Relaxed structures: Fm-3m TaC(100) on P63/mmc K3Bi(0001)

10 cells of TaC(100) on 3 of K3Bi(0001), with [01-1] along [11-20]; the film is strained by +1.1% and −2.7% in the plane and +0.4% along its normal. The learned potential PET-MAD placed the film on the substrate, for up to three pairs of terminations. DFT then relaxed up to 6 Å on each side of the interface, with the rest of the substrate held and the rest of the film rigid, and the same atoms of each slab alone.

The interface (15 Bi, 60 C, 45 K and 60 Ta atoms), relaxed in r2SCAN+rVV10:
180
Lattice="6.1286 0 0 -3.0643 15.9225 0 0 0 53.76" pbc="T T F"
K 0.005 3.541 7.308
K 3.07 8.849 7.308
K 0.005 14.156 7.308
K 0.007 0.003 9.147
Bi 3.071 1.774 9.074
K 3.071 5.31 9.147
Bi 0.007 7.082 9.074
K 0.007 10.618 9.147
Bi 3.071 12.389 9.074
K -0.004 3.537 10.954
K 3.061 8.845 10.954
K -0.004 14.152 10.954
K 3.064 1.769 12.758
K 0 7.077 12.758
K 3.064 12.384 12.758
K 0 0 14.573
Bi 0 3.538 14.573
K 3.064 5.308 14.573
Bi 3.064 8.846 14.573
K 0 10.615 14.573
Bi 0 14.153 14.573
K 3.064 1.769 16.388
K 0 7.077 16.388
K 3.064 12.384 16.388
K 0 3.538 18.187
K 3.064 8.846 18.187
K 0 14.153 18.187
K 0 0 20.002
Bi 3.064 1.769 20.002
K 3.064 5.308 20.002
Bi 0 7.077 20.002
K 0 10.615 20.002
Bi 3.064 12.384 20.002
K 0 3.538 21.816
K 3.064 8.846 21.816
K 0 14.153 21.816
K 3.064 1.769 23.615
K 0 7.077 23.615
K 3.064 12.384 23.615
K 0 0 25.43
Bi 0 3.538 25.43
K 3.064 5.308 25.43
Bi 3.064 8.846 25.43
K 0 10.615 25.43
Bi 0 14.153 25.43
K 3.064 1.769 27.245
K 0 7.077 27.245
K 3.064 12.384 27.245
K 0.004 3.508 28.979
K 3.069 8.865 28.963
K 0.005 14.191 28.992
Bi 0.013 7.11 30.907
Bi 3.078 1.78 31.006
Bi 3.077 12.379 30.972
K 3.08 5.377 31.561
K 0.017 10.565 31.634
K 0.017 0.032 31.796
K 0.018 3.602 32.261
K 3.083 8.957 32.277
K 0.018 14.057 32.28
C 0.044 0.305 35.086
C 3.109 0.304 35.135
C 0.045 3.509 35.115
C 3.109 3.507 35.122
C 3.108 6.686 35.089
C 0.045 9.864 35.084
C 3.109 9.868 35.112
C 0.044 13.061 35.104
C 0.044 6.68 35.178
C 3.109 13.06 35.169
Ta 1.591 1.901 35.301
Ta 4.627 1.901 35.304
Ta 1.577 5.103 35.345
Ta 4.64 5.103 35.345
Ta -1.474 8.262 35.337
Ta 1.562 8.262 35.34
Ta -1.495 11.471 35.309
Ta 1.586 11.472 35.307
Ta -1.496 14.646 35.365
Ta 1.585 14.646 35.364
C 1.578 1.909 37.398
C 4.64 1.909 37.399
C 1.577 5.088 37.415
C 4.641 5.088 37.415
C -1.486 8.282 37.414
C 1.575 8.282 37.415
Ta 3.108 9.867 37.449
C -1.488 11.457 37.399
C 1.578 11.457 37.398
C -1.489 14.648 37.426
C 1.578 14.648 37.425
Ta 0.045 0.336 37.462
Ta 3.11 0.328 37.464
Ta 0.044 3.485 37.452
Ta 3.108 3.49 37.458
Ta 0.045 6.687 37.477
Ta 3.109 6.691 37.471
Ta 0.045 9.88 37.452
Ta 0.044 13.042 37.465
Ta 3.109 13.039 37.474
Ta 1.579 1.911 39.62
Ta 4.639 1.907 39.62
Ta 1.578 5.092 39.625
Ta 4.641 5.097 39.626
Ta -1.488 8.273 39.622
Ta 1.576 8.278 39.622
Ta -1.487 11.467 39.621
Ta 1.578 11.462 39.621
Ta -1.488 14.643 39.628
Ta 1.577 14.647 39.628
C 0.045 0.316 39.681
C 3.108 0.315 39.683
C 0.044 3.501 39.68
C 3.11 3.502 39.681
C 0.046 6.684 39.689
C 3.108 6.685 39.685
C 0.044 9.87 39.677
C 3.11 9.87 39.679
C 0.046 13.054 39.684
C 3.108 13.055 39.687
Ta 0.045 0.315 41.891
Ta 3.109 0.315 41.891
C 1.577 1.907 41.891
C 4.641 1.907 41.891
Ta 0.045 3.5 41.891
Ta 3.109 3.5 41.891
C 1.577 5.092 41.891
C 4.641 5.092 41.891
Ta 0.045 6.684 41.891
Ta 3.109 6.684 41.891
C -1.488 8.276 41.891
C 1.577 8.276 41.891
Ta 0.045 9.869 41.891
Ta 3.109 9.869 41.891
C -1.488 11.461 41.891
C 1.577 11.461 41.891
Ta 0.045 13.053 41.891
Ta 3.109 13.053 41.891
C -1.488 14.645 41.891
C 1.577 14.645 41.891
C 0.046 0.316 44.144
C 3.11 0.316 44.144
Ta 1.577 1.907 44.067
Ta 4.642 1.907 44.067
C 0.046 3.501 44.144
C 3.11 3.501 44.144
Ta 1.577 5.092 44.067
Ta 4.642 5.092 44.067
C 0.046 6.685 44.144
C 3.11 6.685 44.144
Ta -1.487 8.277 44.067
Ta 1.577 8.277 44.067
C 0.046 9.87 44.144
C 3.11 9.87 44.144
Ta -1.487 11.461 44.067
Ta 1.577 11.461 44.067
C 0.046 13.054 44.144
C 3.11 13.054 44.144
Ta -1.487 14.646 44.067
Ta 1.577 14.646 44.067
Ta 0.05 0.319 46.208
Ta 3.114 0.319 46.208
Ta 0.05 3.503 46.208
Ta 3.114 3.503 46.208
Ta 0.049 6.688 46.208
Ta 3.114 6.688 46.208
Ta 0.05 9.872 46.208
Ta 3.114 9.872 46.208
Ta 0.049 13.057 46.208
Ta 3.114 13.057 46.208
C 1.582 1.91 46.437
C 4.646 1.91 46.437
C 1.582 5.094 46.437
C 4.646 5.094 46.437
C -1.483 8.279 46.437
C 1.582 8.279 46.437
C -1.483 11.463 46.437
C 1.582 11.463 46.437
C -1.483 14.648 46.437
C 1.582 14.648 46.437

The strained slab of Fm-3m TaC(100) alone (60 C and 60 Ta atoms), relaxed in r2SCAN+rVV10:
120
Lattice="6.1286 0 0 -3.0643 15.9225 0 0 0 25.6" pbc="T T F"
C 0.046 0.315 7.151
C 3.11 0.315 7.151
C 0.046 3.5 7.151
C 3.11 3.5 7.151
C 0.046 6.684 7.151
C 3.11 6.684 7.151
C 0.046 9.869 7.151
C 3.11 9.869 7.151
C 0.046 13.053 7.151
C 3.11 13.053 7.151
Ta 1.578 1.907 7.359
Ta 4.643 1.907 7.359
Ta 1.578 5.092 7.359
Ta 4.643 5.092 7.359
Ta -1.486 8.277 7.359
Ta 1.578 8.277 7.359
Ta -1.486 11.461 7.359
Ta 1.578 11.461 7.359
Ta -1.486 14.645 7.359
Ta 1.578 14.645 7.359
C 1.578 1.907 9.431
C 4.642 1.907 9.431
C 1.578 5.092 9.431
C 4.642 5.092 9.431
C -1.486 8.276 9.431
C 1.578 8.276 9.431
C -1.486 11.461 9.431
C 1.578 11.461 9.431
C -1.486 14.645 9.431
C 1.578 14.645 9.431
Ta 0.046 0.315 9.492
Ta 3.11 0.315 9.492
Ta 0.046 3.5 9.492
Ta 3.11 3.5 9.492
Ta 0.046 6.684 9.492
Ta 3.11 6.684 9.492
Ta 0.046 9.869 9.492
Ta 3.11 9.869 9.492
Ta 0.046 13.053 9.492
Ta 3.11 13.053 9.492
Ta 1.578 1.91 11.646
Ta 4.642 1.91 11.646
Ta 1.578 5.094 11.646
Ta 4.642 5.094 11.646
Ta -1.486 8.279 11.646
Ta 1.578 8.279 11.646
Ta -1.486 11.463 11.646
Ta 1.578 11.463 11.646
Ta -1.486 14.648 11.646
Ta 1.578 14.648 11.646
C 0.046 0.317 11.707
C 3.11 0.317 11.707
C 0.046 3.502 11.707
C 3.11 3.502 11.707
C 0.046 6.686 11.707
C 3.11 6.686 11.707
C 0.046 9.871 11.707
C 3.11 9.871 11.707
C 0.046 13.055 11.707
C 3.11 13.055 11.707
Ta 0.046 0.315 13.913
Ta 3.111 0.315 13.913
C 1.578 1.908 13.913
C 4.643 1.908 13.913
Ta 0.046 3.5 13.913
Ta 3.111 3.5 13.913
C 1.578 5.092 13.913
C 4.643 5.092 13.913
Ta 0.046 6.684 13.913
Ta 3.111 6.684 13.913
C -1.486 8.277 13.913
C 1.578 8.277 13.913
Ta 0.046 9.869 13.913
Ta 3.111 9.869 13.913
C -1.486 11.461 13.913
C 1.578 11.461 13.913
Ta 0.046 13.053 13.913
Ta 3.111 13.053 13.913
C -1.486 14.646 13.913
C 1.578 14.646 13.913
Ta 1.579 1.908 16.089
Ta 4.643 1.908 16.089
Ta 1.579 5.092 16.089
Ta 4.643 5.092 16.089
Ta -1.485 8.277 16.089
Ta 1.579 8.277 16.089
Ta -1.485 11.461 16.089
Ta 1.579 11.461 16.089
Ta -1.485 14.646 16.089
Ta 1.579 14.646 16.089
C 0.047 0.316 16.166
C 3.112 0.316 16.166
C 0.047 3.501 16.166
C 3.112 3.501 16.166
C 0.047 6.685 16.166
C 3.112 6.685 16.166
C 0.047 9.87 16.166
C 3.112 9.87 16.166
C 0.047 13.054 16.166
C 3.112 13.054 16.166
Ta 0.051 0.319 18.23
Ta 3.115 0.319 18.23
Ta 0.051 3.504 18.23
Ta 3.115 3.504 18.23
Ta 0.051 6.688 18.23
Ta 3.115 6.688 18.23
Ta 0.051 9.873 18.23
Ta 3.115 9.873 18.23
Ta 0.051 13.057 18.23
Ta 3.115 13.057 18.23
C 1.583 1.91 18.459
C 4.648 1.91 18.459
C 1.583 5.094 18.459
C 4.647 5.094 18.459
C -1.481 8.279 18.459
C 1.583 8.279 18.459
C -1.481 11.463 18.459
C 1.583 11.463 18.459
C -1.481 14.648 18.459
C 1.583 14.648 18.459
